Relaxed point defects in Ti5SiSb3 (Cmcm)

Each is one defect in a periodic cell, named by the atoms that it adds and removes. Nearby atoms may have rearranged, and its site needn't be the most stable one. Unless it was free, the lattice is the bulk crystal's, which may come from another functional.

One interstitial O atom (OSb18Si6Ti30), relaxed in r2SCAN with the lattice free:
55
Lattice="0.0416 -8.1487 -5.5989 -7.2162 -4.0454 -11.1879 7.2721 -4.1083 -11.1999" pbc="T T T"
Si 0.05 -13.067 -23.766
Ti 0.057 -10.547 -23.802
Ti -2.189 -12.204 -22.434
Ti 2.296 -12.246 -22.429
Si 0.061 -11.453 -21.118
Ti -1.864 -9.508 -21.028
Ti 1.928 -9.503 -21.024
Ti 2.295 -12.253 -19.645
Ti -2.112 -12.171 -19.585
Sb -0.017 -8.09 -19.631
Ti 0.19 -10.561 -18.547
Sb -2.821 -9.676 -18.214
Sb 2.91 -9.711 -18.223
Ti -1.88 -6.787 -18.153
Ti 1.871 -6.877 -18.145
Ti 2.377 -12.252 -16.885
Sb 7.282 -12.26 -16.834
Ti -2.241 -12.189 -16.767
Sb -0.039 -8.362 -16.807
Si 0.386 -11.432 -15.47
O -1.246 -10.919 -15.417
Sb -4.498 -10.671 -15.388
Sb 4.481 -10.693 -15.424
Ti 2.078 -9.404 -15.424
Ti -2.253 -9.147 -15.383
Sb 2.844 -6.61 -15.419
Sb -2.841 -6.463 -15.393
Ti 0.023 -5.86 -15.415
Sb -0.021 -8.329 -14.018
Ti 5.036 -8.171 -14.016
Ti -4.997 -8.103 -13.996
Ti 1.918 -6.886 -12.66
Sb -2.855 -9.687 -12.596
Sb 2.886 -9.718 -12.62
Ti -1.899 -6.782 -12.648
Sb 4.415 -5.677 -12.643
Sb -4.393 -5.601 -12.609
Si 0.028 -4.905 -12.559
Ti 0.128 -10.548 -12.293
Sb -0.011 -8.085 -11.214
Ti -1.915 -9.448 -9.825
Ti 1.923 -9.438 -9.813
Sb -2.826 -6.553 -9.826
Sb 2.856 -6.609 -9.836
Ti 0.032 -5.769 -9.786
Ti -2.3 -4.036 -8.466
Sb 0.002 -8.153 -8.419
Ti 2.294 -4.084 -8.393
Si -0.002 -4.882 -7.107
Ti -1.906 -6.817 -7.035
Ti 1.912 -6.83 -7.042
Ti 2.211 -4.054 -5.58
Ti -2.189 -4.034 -5.627
Ti -0.021 -5.73 -4.309
Si -0.011 -3.219 -4.116
